Relaxed structures: Pm-3m RuAl(111) on Pm-3m NiAl(111)

1 cell of RuAl(111) on 1 of NiAl(111), with [01-1] along [10-1]; the film is strained by −4.1% and −4.1% in the plane and +3.5% along its normal. The learned potential PET-MAD placed the film on the substrate, for up to three pairs of terminations. DFT then relaxed up to 6 Å on each side of the interface, with the rest of the substrate held and the rest of the film rigid, and the same atoms of each slab alone.

The interface (14 Al, 7 Ni and 7 Ru atoms), relaxed in r2SCAN+rVV10:
28
Lattice="4.0408 0 0 -2.0204 3.4994 0 0 0 35.84" pbc="T T F"
Ni 0.001 2.332 6.557
Al 2.02 1.166 7.069
Ni 0.001 0 7.904
Al -0.001 2.332 8.812
Ni 2.018 1.165 9.605
Al 2.02 3.499 10.398
Ni 0.001 2.333 11.249
Al 2.022 1.166 12.068
Ni -2.016 3.497 12.895
Al 0.004 2.331 13.71
Ni 2.023 1.165 14.565
Al -2.017 3.498 15.359
Ni 0.004 2.33 16.173
Al 2.024 1.164 17.07
Ru -2.018 3.498 17.848
Al 0.002 2.332 18.839
Ru 2.02 1.167 19.661
Al 4.039 0.001 20.571
Ru -0.004 2.335 21.471
Al 2.018 1.168 22.336
Ru 4.039 0.001 23.231
Al -0.001 2.334 24.13
Ru 2.019 1.168 25.008
Al 4.04 0.001 25.889
Ru -0.001 2.334 26.783
Al 2.02 1.167 27.619
Ru 0 0.001 28.595
Al 0.002 2.332 29.37

The strained slab of Pm-3m RuAl(111) alone (7 Al and 7 Ru atoms), relaxed in r2SCAN+rVV10:
14
Lattice="4.0408 0 0 -2.0204 3.4994 0 0 0 25.6" pbc="T T F"
Ru 4.036 0.004 7.094
Al -0.001 2.334 7.927
Ru 2.017 1.169 8.764
Al 0 0.001 9.658
Ru 0.002 2.333 10.547
Al 2.021 1.168 11.429
Ru 4.039 0.003 12.299
Al -0.001 2.335 13.218
Ru 2.019 1.169 14.096
Al -0.001 0.002 14.977
Ru -0.001 2.335 15.872
Al 2.021 1.168 16.707
Ru 0.001 0.002 17.683
Al 0.002 2.333 18.459

The interface (14 Al, 7 Ni and 7 Ru atoms), relaxed in r2SCAN+rVV10:
28
Lattice="4.0408 0 0 -2.0204 3.4994 0 0 0 35.84" pbc="T T F"
Al 2.017 1.165 6.518
Ni 2.018 3.498 7.327
Al -0.004 2.331 8.019
Ni 2.016 1.164 8.953
Al 2.019 3.498 9.749
Ni -0.002 2.331 10.562
Al 2.018 1.165 11.399
Ni 2.019 3.498 12.225
Al -0.002 2.332 13.047
Ni 2.018 1.166 13.868
Al 4.037 0.001 14.691
Ni -0.005 2.335 15.539
Al 2.016 1.169 16.341
Ni 4.037 0.002 17.158
Al -0.003 2.335 18.05
Ru 2.016 1.169 18.834
Al 4.036 0.003 19.825
Ru -0.005 2.336 20.64
Al 2.014 1.171 21.558
Ru 4.031 0.006 22.461
Al -0.01 2.339 23.305
Ru 2.008 1.174 24.239
Al 4.029 0.007 25.118
Ru -0.012 2.341 25.984
Al 2.009 1.174 26.884
Ru 4.029 0.007 27.778
Al -0.012 2.34 28.626
Ru 2.009 1.173 29.418

The strained slab of Pm-3m RuAl(111) alone (7 Al and 7 Ru atoms), relaxed in r2SCAN+rVV10:
14
Lattice="4.0408 0 0 -2.0204 3.4994 0 0 0 25.6" pbc="T T F"
Al -0.001 2.338 7.119
Ru 2.019 1.172 7.891
Al 0.002 0.004 8.886
Ru 0.001 2.338 9.705
Al 2.021 1.171 10.595
Ru -0.001 0.006 11.493
Al 0.001 2.338 12.354
Ru 2.021 1.171 13.28
Al 0.001 0.004 14.159
Ru 0.001 2.338 15.024
Al 2.022 1.171 15.924
Ru 0.002 0.004 16.819
Al 0.002 2.337 17.666
Ru 2.022 1.17 18.459

The interface (14 Al, 7 Ni and 7 Ru atoms), relaxed in r2SCAN+rVV10:
28
Lattice="4.0408 0 0 -2.0204 3.4994 0 0 0 38.4" pbc="T T F"
Al 2.017 1.165 7.655
Ni 2.018 3.498 8.464
Al -0.004 2.331 9.156
Ni 2.016 1.164 10.09
Al 2.019 3.498 10.886
Ni -0.002 2.331 11.699
Al 2.018 1.165 12.536
Ni -2.018 3.496 13.326
Al 0.002 2.331 14.178
Ni 2.022 1.166 15.055
Al 0.001 0 15.715
Ni 0.005 2.334 16.661
Ni 0.012 0.002 17.942
Al 2.033 1.168 18.147
Ru 0.017 2.332 19.271
Al -2.003 3.499 20.328
Ru 2.038 1.166 21.088
Al 0.019 2.332 21.996
Ru -1.999 3.497 22.904
Al 2.041 1.165 23.764
Ru 0.018 2.333 24.652
Al -2.001 3.498 25.56
Ru 2.04 1.166 26.438
Al 0.02 2.332 27.319
Ru -2.001 3.498 28.213
Al 2.04 1.164 29.049
Ru 0.02 2.33 30.025
Al -2 3.495 30.8
